Relaxed structures from a DFT study of C on Ga's site at the Ga core of the 90° Shockley partial in GaAs (F-43m)

They can include metastable forms and reference structures, such as a clean host or a free molecule. Learned potentials proposed many of the starting structures, and made any amorphous part.

The defect in the dipole's cell (As288CGa287, charge +2, net moment 1 μB), relaxed in r2SCAN:
576
Lattice="19.6274 -19.6999 0.0151 21.968 19.6999 -0.0305 0 0 16.0337" pbc="T T T"
Ga 22.725 -15.991 0.009
As 15.682 -13.532 0.009
As 22.622 -13.535 0.006
Ga 18.001 -12.703 0.01
As 10.98 -10.259 0.019
As 17.966 -10.239 0.006
Ga 20.287 -9.43 0.004
As 20.321 -6.97 0.004
As 27.2 -6.993 -0.001
Ga 22.64 -6.151 0.001
Ga 29.506 -6.209 0.019
Ga 8.596 -6.124 0.012
Ga 15.695 -6.142 0.003
As 29.561 -3.751 0.013
As 8.494 -3.663 0.011
As 15.828 -3.675 0.008
As 22.758 -3.69 -0.002
Ga 3.81 -2.87 0.014
Ga 18.192 -2.866 0.001
As 18.547 -0.422 -0.001
Ga 1.112 0.42 0.019
As 35.45 2.824 0.002
As 21.152 2.877 -0.002
Ga 16.627 3.668 0.019
Ga 23.485 3.713 -0.007
Ga 37.762 3.71 -0.013
As 16.673 6.12 0.013
As 30.602 6.1 0.029
As 23.586 6.166 -0.002
Ga 18.981 6.956 0.001
Ga 25.918 6.977 0.001
Ga 32.94 6.951 -0.002
As 12.14 9.401 -0.01
As 19.01 9.409 0.005
As 25.95 9.438 -0.002
Ga 14.432 10.203 0.028
Ga 21.311 10.251 -0.006
Ga 28.275 10.259 0.009
As 21.277 12.709 -0.01
As 28.248 12.725 -0.008
Ga 16.69 13.462 -0.009
Ga 23.581 13.537 -0.013
As 23.474 15.994 -0.023
Ga 18.852 16.798 -0.021
As 3.457 -0.418 0.078
Ga 8.023 0.434 0.073
As 14.338 2.716 0.063
Ga 30.589 3.614 0.084
As 14.406 12.64 0.07
Ga 31.872 -3.021 0.216
C 14.015 0.707 0.31
As 32.43 -0.631 0.724
Ga 11.953 0.616 1.095
As 34.725 -0.62 1.741
As 12.217 -3.586 1.825
As 15.072 -0.207 1.815
As 11.023 2.855 1.842
Ga 12.172 -6.074 1.933
Ga 14.608 -2.728 1.903
As 28.783 -0.481 1.948
Ga 24.324 0.428 1.934
Ga 8.702 7.008 1.939
As 16.988 -16.815 2.011
Ga 19.291 -15.979 2.015
As 19.17 -13.525 2.012
As 26.046 -13.506 1.987
Ga 14.473 -12.748 2.014
Ga 21.475 -12.709 2.009
As 14.467 -10.264 2.007
As 21.437 -10.254 2.007
As 28.308 -10.263 1.988
Ga 30.617 -9.517 2.002
Ga 9.816 -9.398 2.026
Ga 16.797 -9.427 2.015
Ga 23.739 -9.43 2.006
As 30.607 -7.09 2.009
As 16.837 -6.952 2.017
As 23.765 -6.978 2.005
As 9.825 -6.904 2.01
Ga 26.072 -6.177 2.001
Ga 19.177 -6.15 2.01
As 5.028 -3.67 2.025
As 19.301 -3.688 2.017
As 26.161 -3.72 1.998
Ga 35.106 -3.04 2.008
Ga 21.641 -2.858 2.001
Ga 28.467 -2.939 2.013
As 21.964 -0.409 1.984
Ga 39.283 0.432 1.973
Ga 17.457 0.469 1.962
As 4.245 2.873 1.995
As 17.745 2.896 2.023
As 24.638 2.873 1.989
Ga 34.159 3.57 2.007
Ga 20.051 3.72 2.006
Ga 27.014 3.668 1.998
Ga 6.494 3.756 1.96
Ga 13.229 3.782 1.994
As 27.09 6.137 2
As 34.103 6.071 1.993
As 13.293 6.2 1.983
As 20.133 6.164 2.006
Ga 29.439 6.94 2.04
Ga 15.584 6.982 2.013
Ga 22.444 6.996 2.001
As 15.585 9.413 2.025
As 22.475 9.449 2.001
As 29.463 9.428 2.012
Ga 17.874 10.238 2.008
Ga 24.791 10.273 2
As 17.834 12.684 2.006
As 24.764 12.733 1.994
Ga 20.119 13.523 1.996
Ga 27.081 13.568 1.999
As 20.009 15.977 1.983
Ga 22.289 16.817 1.98
As 21.976 19.276 1.989
Ga 32.891 -6.307 2.116
Ga 7.346 -2.799 2.058
Ga 4.667 0.427 2.052
As 31.709 2.767 2.137
As 32.853 -3.876 2.241
As 7.063 -0.342 2.173
Ga 31.03 0.392 2.453
As 11.813 -0.359 3.505
Ga 11.197 -2.749 3.885
As 38.082 -0.43 3.914
Ga 27.64 0.401 3.905
Ga 35.696 0.413 3.879
Ga 9.882 3.769 3.894
As 9.859 6.203 3.918
As 20.447 -16.818 4.018
Ga 22.737 -15.99 4.017
As 15.678 -13.541 4.014
As 22.62 -13.54 4.014
Ga 17.998 -12.709 4.015
Ga 24.908 -12.717 4.005
As 10.983 -10.263 4.023
As 24.864 -10.272 4.007
As 17.968 -10.247 4.014
Ga 27.16 -9.481 3.996
Ga 13.305 -9.39 4.001
Ga 20.288 -9.434 4.011
As 20.322 -6.975 4.011
As 27.157 -7.049 4.006
As 13.321 -6.895 3.973
Ga 29.467 -6.342 4.012
Ga 22.637 -6.152 4.008
Ga 15.658 -6.058 3.987
Ga 8.675 -6.007 4.021
As 29.457 -3.927 4.002
As 36.239 -3.772 4.031
As 22.752 -3.696 4.006
As 15.737 -3.556 3.975
As 8.709 -3.493 4.019
Ga 3.793 -2.875 4.018
Ga 25.07 -2.878 4
Ga 18.14 -2.837 4.003
As 3.484 -0.416 4.022
As 18.444 -0.393 4.024
As 25.336 -0.425 3.976
Ga 1.15 0.427 3.999
Ga 20.827 0.431 3.995
Ga 14.046 0.46 4
As 28.149 2.824 4.026
As 14.311 2.905 3.991
As 21.154 2.875 4.007
As 35.42 2.856 3.995
As 7.592 2.987 3.978
Ga 16.606 3.713 4.017
Ga 23.492 3.706 3.997
Ga 37.759 3.7 3.977
As 16.693 6.156 4.019
As 23.596 6.166 4
Ga 32.943 6.941 4.006
Ga 12.146 6.99 3.989
Ga 18.994 6.975 4.011
Ga 25.929 6.988 4.001
As 12.137 9.419 4.002
As 19.017 9.422 4.009
As 25.971 9.458 4
Ga 14.441 10.188 4.037
Ga 21.316 10.257 4.006
Ga 28.303 10.298 4.008
As 21.278 12.711 4
As 28.31 12.785 3.996
Ga 16.69 13.478 4.018
Ga 23.579 13.536 3.996
As 23.464 15.991 3.986
Ga 18.854 16.817 3.98
Ga 30.573 3.608 4.133
As 30.598 6.095 4.072
As 14.424 12.616 4.078
Ga 31.665 -3.049 4.245
Ga 8.062 0.594 4.26
As 31.147 -0.644 4.774
Ga 10.337 0.618 5.205
As 28.841 -0.632 5.764
As 34.78 -0.484 5.926
Ga 39.258 0.422 5.926
As 10.957 2.913 5.887
Ga 8.718 6.987 5.946
As 16.966 -16.822 6.015
Ga 19.276 -15.987 6.02
As 19.16 -13.529 6.023
As 26.051 -13.502 6.019
Ga 14.51 -12.7 6.017
Ga 21.468 -12.715 6.019
As 21.427 -10.259 6.019
As 28.315 -10.274 5.993
As 14.483 -10.229 6.003
Ga 30.616 -9.499 6.024
Ga 9.817 -9.401 6.027
Ga 16.805 -9.393 6.005
Ga 23.73 -9.44 6.011
As 30.608 -7.069 6.036
As 23.75 -6.991 6.015
As 9.828 -6.906 6.021
As 16.831 -6.919 5.991
Ga 26.057 -6.207 6.012
Ga 12.17 -6.06 5.995
Ga 19.174 -6.138 6.008
As 26.12 -3.76 6.014
As 5.011 -3.697 6.011
As 19.291 -3.679 6.002
As 12.227 -3.565 5.984
Ga 28.423 -3.038 5.99
Ga 21.633 -2.857 6.005
Ga 35.08 -2.948 6.018
Ga 7.32 -2.823 6.005
Ga 14.627 -2.786 6.048
As 21.938 -0.409 6.003
Ga 24.275 0.439 5.991
As 4.248 2.883 6.009
As 17.703 2.873 6.02
As 24.616 2.881 6.01
Ga 13.224 3.745 5.98
Ga 20.025 3.701 6.01
Ga 26.977 3.696 6.002
Ga 34.239 3.688 6.037
Ga 6.51 3.763 6.003
As 13.262 6.178 5.997
As 20.129 6.155 6.013
As 27.077 6.157 6.013
As 34.157 6.152 6.01
Ga 15.562 6.971 6.022
Ga 22.443 6.983 6.006
Ga 29.422 6.968 6.048
As 15.579 9.407 6.041
As 22.474 9.439 6.007
As 29.457 9.447 6.02
Ga 17.874 10.226 6.013
Ga 24.79 10.26 6.004
As 17.843 12.67 6.011
As 24.758 12.719 5.998
Ga 20.121 13.532 6.002
Ga 27.073 13.547 5.994
As 20.011 15.989 5.989
Ga 22.294 16.828 5.989
As 21.988 19.288 5.962
Ga 32.901 -6.297 6.092
As 6.807 -0.404 6.106
As 14.942 -0.335 6.145
Ga 4.506 0.427 6.066
Ga 17.335 0.437 6.062
As 32.868 -3.863 6.172
As 31.912 2.821 6.152
Ga 32.552 0.437 6.459
As 10.316 -0.384 7.589
Ga 10.84 -2.797 7.91
As 25.474 -0.421 7.938
Ga 27.881 0.414 7.897
Ga 35.936 0.388 7.882
Ga 9.874 3.775 7.9
As 20.44 -16.819 8.024
Ga 22.729 -15.988 8.023
As 15.682 -13.527 8.025
As 22.627 -13.533 8.021
Ga 17.997 -12.688 8.027
Ga 24.908 -12.678 8.012
As 10.979 -10.256 8.035
As 17.957 -10.218 8.022
As 24.881 -10.236 8.014
Ga 13.31 -9.418 8.01
Ga 20.282 -9.42 8.022
Ga 27.188 -9.447 7.999
As 20.309 -6.958 8.022
As 27.203 -6.999 8.014
As 13.348 -6.941 7.983
Ga 29.51 -6.22 8.038
Ga 8.604 -6.12 8.027
Ga 15.691 -6.125 8.019
Ga 22.631 -6.145 8.018
As 29.564 -3.76 8.03
As 36.231 -3.795 8.005
As 8.519 -3.654 8.025
As 15.81 -3.662 8.021
As 22.742 -3.684 8.018
Ga 3.817 -2.867 8.027
Ga 18.174 -2.864 8.021
Ga 25.068 -2.864 8.01
As 18.503 -0.419 8.024
As 38.236 -0.435 7.966
Ga 1.115 0.422 8.034
Ga 20.834 0.429 8.007
As 35.452 2.825 8.019
As 7.634 2.893 7.996
As 21.14 2.874 8.018
As 28.182 2.852 7.983
As 14.336 3.019 8.022
Ga 23.476 3.712 8.013
Ga 37.763 3.713 8.004
Ga 16.646 3.755 8.021
As 30.601 6.101 8.046
As 9.849 6.203 7.954
As 16.707 6.186 8.026
As 23.585 6.165 8.016
Ga 12.14 6.988 8
Ga 19.007 6.995 8.017
Ga 25.917 6.977 8.019
Ga 32.939 6.953 8.014
As 12.138 9.411 8.009
As 19.025 9.439 8.021
As 25.951 9.439 8.015
Ga 14.434 10.207 8.046
Ga 21.324 10.267 8.011
Ga 28.278 10.261 8.025
As 21.284 12.721 8.007
As 28.253 12.729 8.008
Ga 16.691 13.465 8.009
Ga 23.588 13.545 8.003
As 23.48 16 7.993
Ga 18.853 16.8 7.996
As 3.464 -0.415 8.089
Ga 7.974 0.437 8.072
Ga 30.587 3.614 8.101
As 14.407 12.643 8.087
Ga 31.874 -3.025 8.234
Ga 13.956 0.634 8.241
As 32.431 -0.633 8.741
Ga 11.574 0.618 9.422
As 34.726 -0.621 9.758
As 12.226 -3.592 9.873
As 10.959 2.946 9.909
As 16.991 -16.814 10.027
Ga 19.294 -15.976 10.03
As 19.17 -13.521 10.024
As 26.048 -13.503 10.004
Ga 14.473 -12.744 10.03
Ga 21.477 -12.708 10.024
As 14.465 -10.258 10.022
As 21.437 -10.252 10.02
As 28.31 -10.263 10.004
Ga 30.623 -9.529 10.034
Ga 9.814 -9.401 10.044
Ga 16.791 -9.408 10.038
Ga 23.74 -9.431 10.02
As 30.611 -7.099 10.033
As 23.764 -6.979 10.018
As 9.822 -6.908 10.03
Ga 26.072 -6.18 10.014
Ga 12.168 -6.076 9.957
Ga 19.165 -6.139 10.033
As 5.031 -3.669 10.04
As 19.279 -3.676 10.046
As 26.159 -3.723 10.011
Ga 35.107 -3.04 10.026
Ga 21.624 -2.854 10.024
Ga 28.466 -2.943 10.027
Ga 14.645 -2.819 10.013
As 28.783 -0.484 9.96
As 21.933 -0.405 10.014
Ga 17.448 0.436 10.038
Ga 24.303 0.428 9.956
Ga 39.286 0.433 9.989
As 4.242 2.873 10.012
As 17.709 2.879 10.028
As 24.631 2.872 10.006
Ga 34.16 3.571 10.023
Ga 20.022 3.709 10.021
Ga 27.009 3.667 10.015
Ga 6.489 3.762 9.979
Ga 13.205 3.829 10.012
As 27.087 6.136 10.018
As 34.103 6.073 10.01
As 13.271 6.238 10.028
As 20.128 6.159 10.022
Ga 8.704 7.01 9.956
Ga 15.578 6.987 10.032
Ga 22.44 6.992 10.02
As 15.583 9.419 10.046
As 22.474 9.448 10.018
As 29.461 9.426 10.03
Ga 17.874 10.242 10.026
Ga 24.79 10.272 10.017
As 17.835 12.688 10.024
As 24.765 12.733 10.011
Ga 20.121 13.526 10.013
Ga 27.082 13.568 10.015
As 20.011 15.979 10
Ga 22.291 16.819 9.996
As 21.98 19.277 10.004
As 16.82 -6.925 10.052
Ga 32.892 -6.31 10.136
Ga 7.35 -2.799 10.067
Ga 4.663 0.429 10.07
Ga 29.436 6.938 10.057
As 15.128 -0.393 10.161
As 7.061 -0.342 10.192
As 31.71 2.766 10.153
As 32.855 -3.879 10.259
Ga 31.03 0.391 10.466
As 11.777 -0.408 11.687
Ga 11.158 -2.802 11.93
As 38.083 -0.431 11.929
Ga 27.641 0.399 11.915
Ga 35.697 0.413 11.895
Ga 9.838 3.815 11.945
As 20.448 -16.82 12.034
Ga 22.738 -15.992 12.039
As 15.679 -13.541 12.028
As 22.62 -13.541 12.029
Ga 17.999 -12.71 12.028
Ga 24.908 -12.718 12.024
As 10.981 -10.266 12.041
As 24.864 -10.273 12.023
As 17.968 -10.247 12.027
Ga 27.16 -9.482 12.013
Ga 13.305 -9.397 12.02
Ga 20.288 -9.435 12.026
As 20.322 -6.976 12.025
As 27.157 -7.049 12.02
As 13.319 -6.903 11.998
Ga 29.467 -6.342 12.03
Ga 22.638 -6.154 12.022
Ga 8.666 -6.02 12.04
As 29.457 -3.927 12.017
As 36.239 -3.773 12.049
As 22.752 -3.698 12.018
As 8.684 -3.508 12.044
Ga 3.792 -2.874 12.033
Ga 25.07 -2.881 12.013
Ga 18.126 -2.834 12.049
As 3.487 -0.414 12.044
As 25.339 -0.427 11.986
Ga 1.153 0.426 12.016
Ga 20.814 0.432 12.048
As 28.149 2.822 12.04
As 14.291 2.891 11.999
As 21.145 2.874 12.022
As 35.421 2.856 12.011
As 7.567 2.991 12.005
Ga 16.591 3.702 12.029
Ga 23.486 3.704 12.013
Ga 37.76 3.7 11.992
As 16.683 6.146 12.035
As 9.845 6.234 11.958
As 23.592 6.164 12.019
Ga 32.942 6.939 12.023
Ga 18.986 6.969 12.024
Ga 25.926 6.985 12.019
As 12.139 9.405 12.045
As 19.014 9.417 12.026
As 25.968 9.455 12.017
Ga 21.313 10.254 12.022
Ga 28.299 10.293 12.026
As 21.276 12.709 12.017
As 28.302 12.779 12.014
Ga 16.69 13.475 12.038
Ga 23.578 13.535 12.012
As 23.463 15.99 12.002
Ga 18.854 16.816 11.997
Ga 15.655 -6.065 12.064
As 15.724 -3.563 12.107
As 18.42 -0.388 12.119
Ga 30.573 3.606 12.148
As 30.597 6.093 12.088
Ga 12.148 6.971 12.055
Ga 14.44 10.183 12.062
As 14.424 12.612 12.099
Ga 14.001 0.459 12.205
Ga 31.666 -3.049 12.26
Ga 8.051 0.602 12.286
As 31.148 -0.643 12.787
Ga 10.286 0.592 13.297
As 28.843 -0.63 13.777
As 34.78 -0.484 13.943
Ga 39.258 0.42 13.943
As 10.916 2.902 13.907
As 16.965 -16.824 14.031
Ga 19.276 -15.991 14.036
As 19.16 -13.534 14.036
As 26.045 -13.503 14.042
Ga 14.511 -12.707 14.034
Ga 21.468 -12.719 14.035
As 21.429 -10.263 14.033
As 28.31 -10.263 14.019
As 14.485 -10.237 14.02
Ga 9.815 -9.407 14.044
Ga 16.812 -9.416 14.029
Ga 23.731 -9.443 14.026
As 23.752 -6.993 14.028
As 9.821 -6.914 14.042
As 16.847 -6.948 14.028
Ga 26.058 -6.207 14.027
Ga 12.167 -6.085 14.021
Ga 19.184 -6.147 14.029
As 26.123 -3.761 14.027
As 5.001 -3.699 14.029
As 19.306 -3.689 14.022
As 12.196 -3.594 14.026
Ga 28.423 -3.035 14.003
Ga 21.646 -2.864 14.024
Ga 35.08 -2.949 14.035
Ga 7.302 -2.815 14.031
As 21.967 -0.416 14.022
Ga 24.296 0.438 14.005
As 4.243 2.877 14.034
As 17.704 2.879 14.035
As 24.619 2.881 14.023
Ga 13.216 3.612 14.039
Ga 20.03 3.702 14.028
Ga 26.979 3.695 14.016
Ga 6.502 3.76 14.039
As 34.157 6.149 14.026
As 20.122 6.152 14.028
As 27.077 6.156 14.029
Ga 15.55 6.941 14.046
Ga 8.706 7.002 13.982
Ga 22.438 6.981 14.024
As 22.47 9.436 14.024
As 29.455 9.443 14.037
Ga 17.867 10.211 14.032
Ga 24.786 10.258 14.022
As 17.84 12.658 14.029
As 24.753 12.717 14.015
Ga 20.117 13.525 14.019
Ga 27.068 13.545 14.013
As 20.009 15.984 14.006
Ga 22.292 16.825 14.005
As 21.988 19.286 13.979
Ga 30.613 -9.493 14.05
As 30.605 -7.064 14.056
Ga 32.899 -6.296 14.11
As 6.811 -0.394 14.148
Ga 4.511 0.418 14.093
Ga 34.239 3.686 14.053
As 13.272 6.082 14.055
Ga 29.422 6.966 14.064
As 15.573 9.382 14.062
As 32.867 -3.862 14.189
Ga 14.553 -2.733 14.178
Ga 17.274 0.464 14.165
As 31.911 2.82 14.167
As 14.779 -0.191 14.524
Ga 32.552 0.437 14.474
As 10.347 -0.386 15.604
Ga 10.797 -2.801 15.92
Ga 27.892 0.414 15.912
Ga 35.935 0.387 15.898
Ga 9.89 3.776 15.937
As 20.436 -16.821 16.043
Ga 24.903 -12.677 16.033
As 24.877 -10.235 16.033
Ga 13.314 -9.429 16.028
Ga 27.181 -9.44 16.022
As 13.353 -6.954 16.002
As 36.23 -3.797 16.022
Ga 25.08 -2.865 16.026
As 25.492 -0.422 15.952
As 38.236 -0.437 15.982
Ga 20.869 0.431 16.014
As 7.65 2.893 16.02
As 28.184 2.852 15.999
As 9.848 6.203 15.977
Ga 12.142 6.974 16.015
